Relaxed surfaces of RbTaW2Se6 (P-62m)

Miller indices refer to the conventional cell with roughly a = 5.8 Å, c = 8.9 Å. A slab's termination, or an adsorbate's site, needn't be the most stable one. Unless it was free, the lattice is the bulk crystal's, which may come from another functional.

A (0001) slab (4 Rb, 24 Se, 4 Ta and 8 W atoms), relaxed in r2SCAN+rVV10:
40
Lattice="5.8278 0 0 0 10.094 0 0 0 33.5819" pbc="T T F"
Rb 5.813 0 8.208
Se 1.996 0 10.721
Se 4.832 1.734 10.729
Se 1.929 3.348 10.703
Se 4.886 5.047 10.708
Se 1.929 6.746 10.703
Se 4.832 8.36 10.729
Ta 5.827 0 12.371
W 2.906 1.694 12.37
W 0.009 3.377 12.367
Ta 2.917 5.047 12.37
W 0.009 6.717 12.367
W 2.906 8.4 12.37
Se 1.984 0 14.02
Se 4.836 1.723 14.018
Se 1.923 3.332 14.028
Se 4.902 5.047 14.027
Se 1.923 6.762 14.028
Se 4.836 8.371 14.018
Rb 0 0 16.785
Rb 2.914 5.047 16.797
Se 1.988 0 19.555
Se 4.836 1.715 19.554
Se 1.922 3.324 19.564
Se 4.898 5.047 19.561
Se 1.922 6.77 19.564
Se 4.836 8.379 19.554
Ta 0.003 0 21.212
W 2.923 1.67 21.215
W 5.819 3.353 21.212
Ta 2.913 5.047 21.211
W 5.819 6.741 21.212
W 2.923 8.424 21.215
Se 1.972 0 22.874
Se 4.843 1.699 22.879
Se 1.918 3.313 22.853
Se 4.91 5.047 22.861
Se 1.918 6.781 22.853
Se 4.843 8.395 22.879
Rb 2.899 5.047 25.374

A (11-22) slab (5 Rb, 30 Se, 5 Ta and 10 W atoms), relaxed in r2SCAN+rVV10 with the first 20 atoms held:
50
Lattice="10.094 0 0 0 10.5889 0 0 0 28.0644" pbc="T T F"
Rb 0 0.483 12.121
W 1.682 5.778 12.121
Ta 5.047 5.778 12.121
W 8.412 5.778 12.121
Se 3.328 7.705 12.203
Se 6.766 7.705 12.203
Se 0 7.67 12.256
Se 1.719 3.339 12.816
Se 8.375 3.339 12.816
Se 5.047 3.305 12.868
Ta 0 4.174 14.554
W 3.365 4.174 14.554
W 6.729 4.174 14.554
Se 1.719 6.101 14.636
Se 8.375 6.101 14.636
Rb 5.047 9.469 14.554
Se 5.047 6.066 14.688
Se 3.328 1.736 15.249
Se 6.766 1.736 15.249
Se 0 1.701 15.301
Se 1.763 6.588 7.946
Se 5.085 6.546 8.014
Se 8.408 8.271 8.402
Rb 3.855 1.712 9.691
Ta 0.212 7.341 9.726
W 6.648 7.302 9.738
W 3.411 7.393 9.705
Se 1.756 9.377 9.789
Se 5.112 9.266 9.853
Se -0.001 4.898 10.394
Se 6.77 4.897 10.385
Se 3.342 4.959 10.397
Ta 5 2.497 16.973
W 1.662 2.565 17.003
W 8.509 2.646 17.004
Rb 9.873 7.872 17.046
Se 0.063 4.548 17.113
Se 3.367 4.474 17.08
Se 6.737 4.482 17.086
Se 1.592 0.029 17.284
Se 4.976 10.369 17.835
W 7.087 1.138 18.472
W 3.044 0.943 19.066
Ta 0.173 1.005 19.149
Se 8.386 9.793 19.341
Se 1.758 3.014 19.543
Se 5.122 2.421 19.605
Se 8.5 2.833 19.613
Rb 5.048 5.955 19.635
Se 1.818 10.342 20.775

A (11-21) slab (4 Rb, 24 Se, 4 Ta and 8 W atoms), relaxed in r2SCAN+rVV10 with the first 16 atoms held:
40
Lattice="10.094 0 0 5.047 9.3088 0 0 0 26.9698" pbc="T T F"
Se 5.047 0.037 11.812
Se 1.719 0.057 11.753
Se 8.375 0.057 11.753
Ta 5.047 7.485 12.177
W 8.412 7.485 12.177
W 11.776 7.485 12.177
Se 5.047 5.293 13.544
Se 8.375 5.312 13.485
Se 11.813 5.312 13.485
Rb 10.094 2.374 13.561
Se 8.375 8.454 14.52
Se 11.813 8.454 14.52
Se 5.047 8.434 14.58
W 6.729 6.572 14.945
Ta 10.094 6.572 14.945
W 13.459 6.572 14.945
Se 11.816 7.151 7.933
Se 8.393 8.905 7.897
Se 5.065 7.147 7.999
Rb 8.767 4.031 8.379
Se 10.136 0.945 9.008
Se 6.771 1.029 8.974
W 13.49 8.412 9.407
W 6.636 8.351 9.474
Ta 10.268 8.376 9.451
Rb 4.616 3.164 10.587
Se 6.778 6.177 10.715
Se 13.426 6.251 10.722
Se 10.095 6.184 10.754
Se 6.672 4.226 15.977
Se 10.169 4.227 16.374
Rb 5.021 1.196 16.864
W 12.281 5.553 17.004
Se 13.594 7.619 17.343
Se 6.863 7.699 17.259
W 8.161 5.598 17.417
Ta 5.229 5.706 17.456
Se 10.244 7.138 17.543
Se 3.512 3.931 18.238
Se 6.944 5.014 19.384

A (11-23) slab (5 Rb, 30 Se, 5 Ta and 10 W atoms), relaxed in r2SCAN+rVV10 with the first 20 atoms held:
50
Lattice="10.094 0 0 5.047 12.433 0 0 0 26.5582" pbc="T T F"
W 3.365 2.189 11.89
W 6.729 2.189 11.89
Ta 10.094 2.189 11.89
Se 5.047 12.051 12.139
Se 8.375 12.095 12.094
Se 11.813 12.095 12.094
Se 1.719 4.063 12.348
Se 8.375 4.063 12.348
Se 5.047 4.019 12.392
Rb 5.047 7.381 12.926
W 1.682 0.14 13.962
Ta 5.047 0.14 13.962
W 8.412 0.14 13.962
Se 6.766 10.046 14.166
Se 10.094 10.002 14.211
Se 13.422 10.046 14.166
Se 3.328 2.014 14.42
Se 6.766 2.014 14.42
Se 10.094 1.97 14.464
Rb 10.094 5.332 14.998
Rb 10.094 0.866 7.273
Se 3.317 3.907 7.962
Se 6.777 3.907 7.962
Se 10.094 4.01 7.971
Ta 5.047 4.289 9.828
W 8.421 4.274 9.833
W 11.767 4.274 9.833
Se 1.713 1.73 10.023
Se 5.047 1.712 10.037
Se 8.381 1.73 10.023
Se 3.316 6.176 10.228
Se 6.778 6.176 10.228
Se 10.094 6.099 10.354
Rb 10.094 9.346 10.742
Se 8.103 7.868 16.149
Se 12.085 7.868 16.149
Ta 5.047 10.643 16.068
W 8.111 10.579 16.056
W 12.077 10.579 16.056
Se 1.676 0.145 16.533
Se 8.418 0.145 16.533
Se 10.094 12.171 16.581
Rb 5.047 3.185 17.101
Ta 10.094 9.257 17.127
W 3.727 8.825 17.694
W 6.367 8.825 17.694
Se 5.047 6.739 17.863
Se 8.284 10.168 18.694
Se 11.904 10.168 18.694
Se 5.047 10.613 18.761

A (21-33) slab (7 Rb, 42 Se, 7 Ta and 14 W atoms), relaxed in r2SCAN+rVV10 with the first 28 atoms held:
70
Lattice="10.5889 0 0 -1.6037 15.3352 0 0 0 28.4305" pbc="T T F"
W 2.57 13.557 12.074
Se 1.701 1.662 12.278
Rb 7.865 11.896 12.341
Se 4.463 11.917 12.474
W 2.57 10.235 12.608
Se 0.132 13.703 12.754
Se 4.497 8.623 12.95
Ta 2.57 6.913 13.142
Se 0.132 10.309 13.299
Se 4.497 5.229 13.495
W 2.57 3.591 13.676
Rb 7.865 1.93 13.943
Se 0.098 7.031 13.879
Se 4.463 1.951 14.075
W 2.57 0.269 14.21
Se 0.132 3.737 14.356
Se 2.893 13.992 14.551
Ta 0.967 12.282 14.743
Se 0.132 0.343 14.901
Se 2.893 10.598 15.097
W 0.967 8.96 15.277
Rb 6.261 7.299 15.544
Se 9.083 12.4 15.481
Se 2.859 7.32 15.676
W 0.967 5.638 15.811
Se 9.117 9.106 15.957
Se 2.893 4.026 16.153
Ta 0.967 2.316 16.345
Se 3.083 12.838 7.724
Se 3.353 9.525 8.474
Se 3.459 6.268 9.05
Se 3.45 2.995 9.531
W 4.038 14.013 9.48
Se 6.255 13.208 9.593
Ta 4.134 11.4 9.946
Se 1.737 14.988 10.06
Se 6.149 9.808 10.278
Rb 9.46 6.434 10.389
W 4.206 8.167 10.473
Se 1.666 11.606 10.707
Se 6.112 6.556 10.891
W 4.222 4.889 11.009
Se 1.756 8.322 11.148
Se 6.161 3.287 11.333
Ta 4.176 1.616 11.533
Se 1.765 4.948 11.682
Se 4.515 15.241 11.752
Se 9.012 5.634 16.542
Rb 5.812 11.472 16.63
Se 2.9 0.596 16.686
W -0.642 14.276 16.919
Se 1.317 12.707 17.267
W -0.623 11.048 17.462
Se 7.364 14.485 17.508
Se 1.251 9.365 17.746
W 10.139 3.939 17.999
Ta -0.743 7.761 17.957
W 10.164 1.208 18.391
Se 1.092 5.966 18.384
Se 7.175 8.351 18.424
Rb 4.883 2.527 18.471
Se 8.182 2.64 18.735
Se 1.457 2.707 18.954
Ta 8.536 12.827 19.162
W 8.449 10.134 19.46
Se -0.511 14.83 19.513
Se -0.1 11.485 19.995
Se 6.539 11.604 20.074
Se -0.767 8.213 20.452
Rb 2.627 8.333 20.524

A (11-22) slab (5 Rb, 30 Se, 5 Ta and 10 W atoms), relaxed in r2SCAN+rVV10 with the first 20 atoms held:
50
Lattice="10.094 0 0 0 10.5889 0 0 0 27.5042" pbc="T T F"
Ta 0 4.174 12.121
W 3.365 4.174 12.121
W 6.729 4.174 12.121
Rb 5.047 9.469 12.121
Se 1.719 6.101 12.203
Se 8.375 6.101 12.203
Se 5.047 6.066 12.256
Se 3.328 1.736 12.816
Se 6.766 1.736 12.816
Se 0 1.701 12.868
W 1.682 2.57 14.554
Ta 5.047 2.57 14.554
W 8.412 2.57 14.554
Se 3.328 4.497 14.636
Se 6.766 4.497 14.636
Rb 0 7.865 14.554
Se 0 4.463 14.688
Se 1.719 0.132 15.249
Se 8.375 0.132 15.249
Se 5.047 0.098 15.301
Se 3.31 5.153 7.936
Se 6.784 5.153 7.936
Se 0 5.008 7.981
Rb 0 0.451 9.447
W 1.651 5.761 9.706
Ta 5.047 5.805 9.713
W 8.443 5.761 9.706
Se 3.312 7.715 9.651
Se 6.782 7.715 9.651
Se 0 7.666 9.76
Se 1.72 3.323 10.39
Se 5.047 3.322 10.401
Se 8.374 3.323 10.39
Ta 0 1.103 16.933
W 3.065 1.067 16.992
W 7.029 1.067 16.992
Rb 5.047 6.305 16.973
Se 1.646 3.1 17.08
Se 8.448 3.1 17.08
Se 5.047 2.739 17.218
Se 3.196 9.121 17.776
Se 6.898 9.121 17.776
Ta 5.047 0.205 18.462
Se 0 8.106 18.832
W 1.232 10.274 18.961
W 8.862 10.274 18.961
Se 3.049 1.389 19.631
Se 7.045 1.389 19.631
Rb 0 3.476 20.093
Se 0 0.233 21.052

A (21-31) slab (6 Rb, 36 Se, 6 Ta and 12 W atoms), relaxed in r2SCAN+rVV10 with the first 23 atoms held:
60
Lattice="10.5889 0 0 2.5704 13.1698 0 0 0 26.8421" pbc="T T F"
Ta 5.778 4.807 11.433
Se 11.233 9.885 11.679
Se 9.82 1.26 11.822
W 7.382 1.915 12.055
Se 2.282 6.931 12.314
Rb 9.469 7.054 12.366
Se 3.405 11.566 12.377
W 11.556 12.193 12.676
Se 3.851 4.073 12.989
Se 5.043 8.612 13.012
Ta 2.57 9.302 13.298
Se 5.455 1.209 13.544
Se 6.612 5.755 13.687
W 4.174 6.41 13.92
Se 8.216 2.89 14.242
Se 9.663 11.425 14.179
Rb 6.261 11.549 14.23
W 5.778 3.518 14.541
Se 11.233 8.567 14.854
Se 12.425 13.106 14.877
Ta 7.382 0.626 15.163
Se 2.247 5.703 15.409
Se 3.405 10.249 15.552
Se 7.043 4.618 6.748
Se 7.494 1.214 7.742
Se 9.451 2.426 8.225
Se 11.349 11.122 8.501
W 6.007 5.567 8.625
W 7.154 3.5 9.115
Rb 8.233 10.171 9.119
Se 2.301 8.287 9.216
Se 3.463 12.793 9.247
Ta 9.033 0.217 9.64
Se 3.817 5.375 9.717
Se 4.989 9.948 9.914
W 2.581 10.597 10.186
Se 5.422 2.4 10.446
Rb 1.996 2.547 10.449
Se 6.673 7.115 10.419
W 4.151 7.734 10.787
Se 9.618 12.739 11.101
Se 8.313 4.148 11.167
W 11.545 10.908 15.793
Se 3.893 2.644 16.099
Se 4.967 7.398 16.172
W 2.496 8.105 16.424
Se 6.689 4.338 16.823
Ta 4.204 5.071 16.921
Rb 10.584 2.657 17.137
W 6.092 1.833 17.229
Se 9.478 10.339 17.334
W 9.848 12.862 17.673
Se 11.038 7.166 18.07
Se 12.259 12.041 18.056
Se 7.423 13.115 18.231
Rb 7.558 7.5 18.348
Ta 11.781 9.455 18.362
Se 3.495 8.999 18.811
Se 7.755 1.721 19.072
Se 3.615 5.054 19.153

A (21-34) slab (8 Rb, 48 Se, 8 Ta and 16 W atoms), relaxed in r2SCAN+rVV10 with the first 33 atoms held:
80
Lattice="13.4183 0 0 5.825 13.4195 0 0 0 29.1843" pbc="T T F"
Se 6.764 11.878 12.282
W 10.385 9.672 12.421
Se 11.447 11.97 12.57
Se 8.057 8.731 12.774
Ta 11.65 6.592 12.902
Rb 14.563 13.302 12.902
Se 12.74 8.932 12.999
Se 9.268 5.675 13.297
W 12.916 3.512 13.384
Se 14.032 5.786 13.491
Se 10.56 2.637 13.726
W 0.763 0.432 13.865
Se 1.825 2.729 14.014
Se 17.678 12.91 14.218
Rb 4.941 4.061 14.346
Ta 7.853 10.771 14.346
Se 8.943 13.111 14.443
Se 5.471 9.854 14.741
W 9.119 7.691 14.828
Se 10.236 9.965 14.935
Se 6.764 6.816 15.171
W 10.385 4.611 15.309
Se 11.447 6.908 15.458
Se 8.057 3.67 15.662
Ta 11.65 1.53 15.79
Rb 14.563 8.24 15.79
Se 12.74 3.87 15.887
Se 9.268 0.613 16.185
W 5.322 11.87 16.272
Se 0.614 0.724 16.379
Se 16.386 10.995 16.615
W 6.588 8.789 16.753
Se 7.65 11.087 16.902
Se 10.381 12.592 7.699
Rb 11.389 3.981 8.138
Se 11.848 9.625 8.416
Se 13.215 6.648 8.937
Se 14.447 3.585 9.357
W 4.755 0.532 9.574
Se 2.208 0.471 9.826
Se 7.084 0.652 9.969
Ta 11.657 11.561 10.005
Se 9.244 10.708 10.444
W 12.926 8.582 10.506
Se 14.08 10.861 10.585
Se 10.571 7.684 10.836
W 14.193 5.522 10.976
Se 15.243 7.809 11.129
Se 11.848 4.575 11.346
Rb 4.884 9.012 11.412
Ta 2.016 2.478 11.456
Se 3.15 4.802 11.512
Se 13.075 1.507 11.835
Se 4.443 1.684 11.898
W 9.127 12.771 11.911
Ta 7.913 5.789 17.194
Se 4.216 7.802 17.16
Rb 10.763 12.457 17.241
Se 8.976 8.109 17.346
W 9.066 2.965 17.698
Se 10.34 5.088 17.856
Se 6.639 1.921 18.05
W 16.366 12.72 18.258
Se 4.284 4.508 18.448
Se 11.272 1.797 18.458
Se 13.808 11.95 18.507
Ta 17.634 9.975 18.627
W 5.778 6.533 18.735
Rb 14.466 3.417 18.756
Se 5.338 12.233 18.836
W 6.686 4.265 19.114
Ta 8.696 0.882 19.233
Se 13.952 8.565 19.344
Se 6.534 8.91 19.323
W 15.335 10.377 19.815
Se 8.769 3.271 20.303
Rb 9.39 6.954 20.624
Se 15.923 12.84 20.834
Se 6.276 5.758 21.052
Se 17.146 9.659 21.169

A (11-23) slab (5 Rb, 30 Se, 5 Ta and 10 W atoms), relaxed in r2SCAN+rVV10 with the first 22 atoms held:
50
Lattice="10.094 0 0 5.047 12.433 0 0 0 27.798" pbc="T T F"
Se 5.047 8.116 11.56
Rb 5.047 11.479 12.094
Ta 5.047 4.238 13.13
W 8.412 4.238 13.13
W 11.776 4.238 13.13
Se 1.719 1.711 13.334
Se 8.375 1.711 13.334
Se 5.047 1.667 13.378
Se 3.328 6.111 13.587
Se 6.766 6.111 13.587
Se 10.094 6.067 13.632
Rb 10.094 9.43 14.166
W 3.365 2.189 15.202
W 6.729 2.189 15.202
Ta 10.094 2.189 15.202
Se 8.375 12.095 15.406
Se 11.813 12.095 15.406
Se 5.047 12.051 15.45
Se 5.047 4.019 15.704
Se 1.719 4.063 15.659
Se 8.375 4.063 15.659
Rb 5.047 7.381 16.238
Rb 10.094 3.516 8.04
Rb 5.047 2.822 8.722
Se 8.35 5.943 9.153
Se 11.838 5.943 9.153
Se 5.047 5.994 9.194
W 3.371 6.319 11.06
W 6.723 6.319 11.06
Ta 10.094 6.345 11.053
Se 3.326 3.778 11.271
Se 6.768 3.778 11.271
Se 10.094 3.756 11.294
Se 8.36 8.215 11.47
Se 11.828 8.215 11.47
Ta 5.047 0.208 17.239
W 1.687 0.133 17.305
W 8.407 0.133 17.305
Se 6.873 9.93 17.521
Se 13.315 9.93 17.521
Se 3.342 2.042 17.772
Se 6.753 2.042 17.772
Se 10.094 2.008 17.766
Se 10.094 8.773 18.408
W 8.865 10.877 18.925
W 11.323 10.877 18.925
Ta 5.047 11.042 18.964
Se 6.945 12.364 19.951
Se 13.243 12.364 19.951
Se 10.094 11.1 21.049

A (21-32) slab (6 Rb, 36 Se, 6 Ta and 12 W atoms), relaxed in r2SCAN+rVV10 with the first 25 atoms held:
60
Lattice="10.5889 0 0 -4.1741 14.0211 0 0 0 25.9678" pbc="T T F"
W -2.57 9.654 10.903
Se -3.405 12.046 11.012
Se 2.338 0.914 11.533
Se 8.342 5.46 11.453
W -0.967 12.554 11.487
Se -0.678 8.35 11.974
Ta 4.811 1.432 12.07
Se 3.976 3.876 12.129
Rb 2.724 8.443 12.07
Se 0.96 11.312 12.57
W 6.415 4.332 12.654
Se 5.58 6.724 12.763
Se 6.738 0.138 13.204
W 8.019 7.232 13.238
Se 7.149 9.613 13.284
Se 8.307 3.028 13.725
Rb 1.12 3.121 13.822
Ta -0.967 10.131 13.822
Se -1.801 12.575 13.881
Se -0.644 5.99 14.322
W 0.637 13.031 14.406
Se 3.976 1.402 14.515
W 6.415 1.91 14.99
Se 5.546 4.291 15.036
Se 0.96 8.837 14.956
Se 6.64 11.149 6.455
Se 1.559 0.149 7.805
Se 5.1 2.062 7.947
W 6.731 9.612 8.239
Se 6.7 4.955 8.451
Rb -0.41 5.062 8.549
Ta -2.621 11.691 8.693
Se -2.248 7.938 8.977
W 3.265 1.011 9.244
Se 2.389 3.337 9.271
Rb 4.387 13.841 9.511
W 4.83 3.816 9.745
Se 3.942 6.216 9.71
Se -0.558 10.737 9.652
Se 0.939 13.648 10.211
Ta 6.373 6.69 10.296
Se 5.523 9.245 10.327
Se 6.754 2.589 10.843
Se 2.659 11.669 15.144
Ta 7.951 4.87 15.504
Se 7.165 7.324 15.692
Rb 6.021 11.651 15.847
Se 8.393 0.474 16.048
W -0.954 7.711 16.106
Se -1.675 10.105 16.39
W 0.742 10.871 16.511
Se -0.358 13.107 16.745
Ta 2.127 13.248 17.011
W 8.374 2.824 17.092
Se 0.119 2.927 17.252
Se 5.906 1.747 17.554
Rb 3.355 4.104 17.77
Se 7.366 4.698 18.11
Se -0.116 6.943 18.062
Se 2.106 11.224 18.551

A (11-21) slab (4 Rb, 24 Se, 4 Ta and 8 W atoms), relaxed in r2SCAN+rVV10 with the first 20 atoms held:
40
Lattice="10.094 0 0 5.047 9.3088 0 0 0 25.6624" pbc="T T F"
Se 8.375 5.312 10.717
Se 11.813 5.312 10.717
Rb 10.094 2.374 10.794
Se 5.047 5.293 10.777
Se 5.047 8.434 11.812
Se 8.375 8.454 11.753
Se 11.813 8.454 11.753
W 6.729 6.572 12.177
Ta 10.094 6.572 12.177
W 13.459 6.572 12.177
Se 3.328 4.4 13.485
Se 6.766 4.4 13.485
Se 10.094 4.381 13.544
Rb 5.047 1.462 13.561
Se 6.766 7.541 14.52
Se 13.422 7.541 14.52
Se 10.094 7.522 14.58
Ta 5.047 5.66 14.945
W 8.412 5.66 14.945
W 11.776 5.66 14.945
Rb 5.047 3.298 7.9
Se 6.777 6.32 7.901
Se 13.411 6.32 7.901
Se 10.094 6.313 7.955
Se 1.734 0.034 8.892
Se 8.36 0.034 8.892
Se 5.047 0.033 8.998
Ta 5.047 7.494 9.412
W 8.433 7.488 9.417
W 11.755 7.488 9.417
Se 1.841 3.365 16.332
Se 8.253 3.365 16.332
Ta 10.094 5.011 17.031
W 3.806 4.85 17.204
W 6.288 4.85 17.204
Rb 5.047 8.989 17.2
Se 8.174 6.645 17.425
Se 12.014 6.645 17.425
Se 5.047 2.761 17.73
Se 5.047 6.013 19.029

A (10-12) slab (4 Rb, 24 Se, 4 Ta and 8 W atoms), relaxed in r2SCAN+rVV10 with the first 20 atoms held:
40
Lattice="5.8278 0 0 0 13.4183 0 0 0 30.6286" pbc="T T F"
Se 1.984 10.56 12.408
W 2.914 12.916 12.543
Se 1.922 1.825 12.703
Se 4.836 9.268 13.54
Rb 2.914 4.941 13.652
Ta 0 11.65 13.652
Se 4.836 0.614 13.763
Se 1.922 8.057 14.601
W 2.914 10.385 14.76
Se 1.984 12.74 14.896
Se 4.898 6.764 15.733
W 0 9.119 15.869
Se 4.836 11.447 16.028
Se 1.922 5.471 16.865
Rb 0 1.144 16.977
Ta 2.914 7.853 16.977
Se 1.922 10.236 17.089
Se 4.836 4.26 17.926
W 0 6.588 18.085
Se 4.898 8.943 18.221
Se 2.096 2.67 7.994
Se 5.06 1.262 9.029
W 0.793 3.292 9.864
Se 1.94 12.98 10.181
Ta 2.906 1.862 10.356
Rb 5.73 8.555 10.384
Se 1.321 5.501 10.503
Se 4.853 11.874 11.257
W 0.036 0.782 11.412
Se 4.781 3.157 11.617
Se 1.867 2.928 19.012
W 2.949 5.303 19.217
Se 1.939 7.63 19.372
Se 4.235 0.584 20.125
Rb 2.816 10.948 20.244
Ta 5.82 4.224 20.272
Se 4.854 6.524 20.447
W 3.707 2.793 20.764
Se 2.146 4.824 21.6
Se 5.01 3.415 22.635

A (21-33) slab (7 Rb, 42 Se, 7 Ta and 14 W atoms), relaxed in r2SCAN+rVV10 with the first 28 atoms held:
70
Lattice="10.5889 0 0 -1.6037 15.3352 0 0 0 28.4305" pbc="T T F"
W 2.57 13.557 12.074
Se 1.701 1.662 12.278
Rb 7.865 11.896 12.341
Se 4.463 11.917 12.474
W 2.57 10.235 12.608
Se 0.132 13.703 12.754
Se 4.497 8.623 12.95
Ta 2.57 6.913 13.142
Se 0.132 10.309 13.299
Se 4.497 5.229 13.495
W 2.57 3.591 13.676
Rb 7.865 1.93 13.943
Se 0.098 7.031 13.879
Se 4.463 1.951 14.075
W 2.57 0.269 14.21
Se 0.132 3.737 14.356
Se 2.893 13.992 14.551
Ta 0.967 12.282 14.743
Se 0.132 0.343 14.901
Se 2.893 10.598 15.097
W 0.967 8.96 15.277
Rb 6.261 7.299 15.544
Se 9.083 12.4 15.481
Se 2.859 7.32 15.676
W 0.967 5.638 15.811
Se 9.117 9.106 15.957
Se 2.893 4.026 16.153
Ta 0.967 2.316 16.345
Se 3.778 12.871 7.869
Se 3.413 9.418 8.453
Rb 0.642 0.79 9.11
Se 3.366 6.232 9.055
Se 3.383 2.995 9.524
Se 6.945 14.075 9.723
W 4.608 13.939 9.814
Ta 4.03 11.396 10.019
Se 2.107 14.944 9.971
Se 6.07 9.849 10.201
W 4.138 8.151 10.474
Rb 9.382 6.664 10.552
Se 1.606 11.612 10.673
Se 6.042 6.535 10.781
W 4.145 4.875 11.007
Se 1.719 8.329 11.168
Se 6.121 3.269 11.267
Ta 4.195 1.614 11.545
Se 1.709 4.95 11.712
Se 4.528 15.257 11.987
Se 9.077 5.642 16.514
Se 3.031 0.76 16.708
W -0.574 14.64 16.847
Rb 4.638 12.689 17.222
Se 1.096 12.697 17.389
W -0.588 10.702 17.532
Se 7.456 14.663 17.58
Se 1.457 9.277 17.762
Ta -0.539 7.641 17.899
W 10.159 3.894 18.064
Se 7.983 2.673 18.167
Se 7.47 10.991 18.348
Se 1.269 5.834 18.361
W 10.157 1.471 18.5
Ta 9.109 12.951 18.595
Se 7.344 7.561 18.825
Rb 3.389 2.907 19.424
Se -0.32 15.105 19.445
W 8.867 9.175 19.645
Se -0.297 11.281 20.139
Se 0.126 3.059 20.342
Se -0.093 7.893 20.706

A (21-33) slab (7 Rb, 42 Se, 7 Ta and 14 W atoms), relaxed in r2SCAN+rVV10 with the first 28 atoms held:
70
Lattice="10.5889 0 0 -1.6037 15.3352 0 0 0 28.4305" pbc="T T F"
W 2.57 13.557 12.074
Se 1.701 1.662 12.278
Rb 7.865 11.896 12.341
Se 4.463 11.917 12.474
W 2.57 10.235 12.608
Se 0.132 13.703 12.754
Se 4.497 8.623 12.95
Ta 2.57 6.913 13.142
Se 0.132 10.309 13.299
Se 4.497 5.229 13.495
W 2.57 3.591 13.676
Rb 7.865 1.93 13.943
Se 0.098 7.031 13.879
Se 4.463 1.951 14.075
W 2.57 0.269 14.21
Se 0.132 3.737 14.356
Se 2.893 13.992 14.551
Ta 0.967 12.282 14.743
Se 0.132 0.343 14.901
Se 2.893 10.598 15.097
W 0.967 8.96 15.277
Rb 6.261 7.299 15.544
Se 9.083 12.4 15.481
Se 2.859 7.32 15.676
W 0.967 5.638 15.811
Se 9.117 9.106 15.957
Se 2.893 4.026 16.153
Ta 0.967 2.316 16.345
Se 3.762 12.883 7.867
Se 3.445 9.423 8.452
Rb 0.637 0.786 9.121
Se 3.369 6.231 9.057
Se 3.39 2.995 9.522
Se 6.939 14.081 9.709
W 4.602 13.955 9.806
Ta 4.02 11.416 10.025
Se 2.099 14.945 9.973
Se 6.056 9.857 10.18
W 4.129 8.154 10.476
Rb 9.377 6.637 10.625
Se 1.599 11.612 10.675
Se 6.03 6.533 10.768
W 4.137 4.872 11.013
Se 1.712 8.331 11.171
Se 6.117 3.266 11.257
Ta 4.194 1.61 11.547
Se 1.704 4.948 11.713
Se 4.529 15.256 11.985
Se 9.072 5.672 16.599
Se 3.026 0.768 16.716
W -0.583 14.648 16.863
Rb 4.529 12.705 17.324
Se 1.075 12.723 17.417
W -0.595 10.725 17.471
Se 7.446 14.694 17.597
Se 1.474 9.334 17.79
Ta -0.456 7.709 17.875
W -0.381 3.936 18.093
Se 7.394 11.047 18.067
Se 8.041 2.698 18.242
Se 1.332 5.82 18.359
W 10.183 1.472 18.531
Ta 9.065 12.908 18.58
Se 6.353 7.878 19.052
W 8.354 9.01 19.285
Rb 3.511 3.076 19.4
Se -0.348 15.076 19.469
Se -0.586 11.046 20.075
Se 0.221 3.049 20.34
Se -0.689 7.639 20.462
